Relaxed structures: Zn0.5625Cd0.4375Se/Cd0.1875Mg0.8125S0.75Se0.25 on Zn0.75Cd0.25Se(001)

Each layer is strained to the substrate's lattice, and an alloy is one quasirandom cell.

Bulk Cd0.1875Mg0.8125S0.75Se0.25, strained in its (001) plane (3 Cd, 13 Mg, 12 S and 4 Se atoms), relaxed in r2SCAN+rVV10:
32
Lattice="8.1515 0 0 0 8.1515 0 0 0 11.4791" pbc="T T T"
Mg 0.057 8.141 0.642
Mg 0.016 4.107 0.699
Mg 4.076 4.081 0.721
Mg 4.009 8.126 0.665
S 2.034 4.147 2.081
S 6.13 4.157 2.083
S 2.024 8.075 2.082
Se 6.12 8.08 2.092
Cd 1.987 2.036 3.489
Cd 6.172 2.095 3.569
Mg 2.032 6.109 3.557
Mg 6.115 6.053 3.64
S 0.024 6.111 4.99
S 4.048 6.103 4.983
S 0.034 2.05 5.113
Se 4.048 2.042 5.108
Mg 0.062 4.117 6.429
Mg 0.034 8.125 6.424
Mg 4.026 4.174 6.489
Mg 4.019 8.048 6.478
Se 6.133 4.089 7.923
S 2.029 4.158 7.878
S 2.016 8.071 7.877
Se 6.116 8.134 7.929
Cd 2.044 2.045 9.294
Mg 2.032 6.108 9.349
Mg 6.113 2.038 9.438
Mg 6.116 6.109 9.465
S 4.093 2.042 10.828
S 8.138 2.059 10.819
S 0.034 6.108 10.762
S 4.04 6.091 10.769

A superlattice of the two layers (16 Cd, 19 Mg, 18 S, 30 Se and 13 Zn atoms), relaxed in r2SCAN:
96
Lattice="8.1515 0 0 0 8.1515 0 0 0 35.0957" pbc="T T T"
Zn 0.023 8.131 0.61
Zn 4.05 8.082 0.641
Zn 0.039 4.063 0.675
Cd 4.029 4.153 0.742
Se 6.118 8.118 1.947
Se 2.03 0.054 2.047
Se 6.235 4.094 2.138
Se 1.91 3.981 2.262
Zn 2.015 1.944 3.621
Cd 6.117 1.962 3.659
Cd 2.008 6.173 3.709
Cd 6.143 6.183 3.713
Se 3.944 1.916 5.145
Se 0.117 1.898 5.169
Se 4.074 6.213 5.323
Se 0 6.213 5.376
Zn 4.027 0.044 6.744
Cd 4.025 4.01 6.742
Zn 0.035 0.048 6.765
Cd 0.047 3.991 6.753
Se 6.113 0.126 8.076
Se 2.025 0.012 8.208
Se 6.11 3.961 8.323
Se 2.039 4.079 8.453
Zn 2.02 1.975 9.702
Zn 6.138 1.963 9.694
Zn 2.017 6.192 9.703
Cd 6.148 6.196 9.698
Se 4.079 1.898 11.025
Se 0.004 1.999 11.118
Se 3.965 6.25 11.158
Se 0.122 6.135 11.255
Zn 0.044 4.023 12.543
Cd 4.043 4.029 12.544
Zn 0.039 0.038 12.606
Zn 4.03 0.05 12.61
Se 6.109 0.025 13.913
Se 6.229 4.061 13.975
Se 2.036 0.138 14.057
Se 1.933 3.943 14.098
Cd 2.027 6.122 15.546
Zn 2.013 2.037 15.626
Cd 6.128 2.022 15.628
Cd 6.126 6.14 15.562
Se 3.961 2.062 17.131
Se 0.108 2.046 17.172
Se 0.005 6.111 17.208
Se 4.073 6.099 17.188
Mg 3.995 0.012 18.65
Mg 0.009 4.083 18.713
Mg 4.066 4.074 18.716
Mg 0.074 8.151 18.676
S 6.118 4.135 20.08
S 2.032 4.151 20.09
S 2.038 8.077 20.105
Se 6.109 8.102 20.081
Cd 1.99 2.044 21.5
Cd 6.168 2.093 21.591
Mg 2.036 6.108 21.563
Mg 6.115 6.055 21.61
S 0.017 6.106 22.972
S 4.059 6.106 22.967
S 0.037 2.047 23.117
Se 4.045 2.046 23.117
Mg 0.055 4.115 24.413
Mg 0.05 8.116 24.403
Mg 4.024 4.182 24.469
Mg 4.028 8.048 24.46
S 2.027 4.162 25.845
Se 6.126 4.093 25.894
S 2.026 8.075 25.85
Se 6.127 8.144 25.899
Cd 2.048 2.052 27.268
Mg 2.037 6.109 27.304
Mg 6.108 2.046 27.405
Mg 6.113 6.116 27.419
S 0.036 6.098 28.694
S 4.041 6.105 28.718
S 4.099 2.06 28.805
S 8.132 2.068 28.78
Mg 0.066 8.127 30.037
Mg 0.006 4.121 30.13
Mg 4.016 8.131 30.098
Mg 4.071 4.113 30.162
S 2.022 4.171 31.506
S 6.13 4.187 31.51
Se 6.148 8.047 31.488
S 2.01 8.064 31.479
Cd 1.951 2.032 32.866
Cd 6.208 2.084 32.921
Mg 2.008 6.128 32.982
Mg 6.148 6.065 33.088
S 4.042 6.206 34.342
Se 4.061 1.961 34.4
S 0.024 2.049 34.52
S 0.043 6.076 34.469
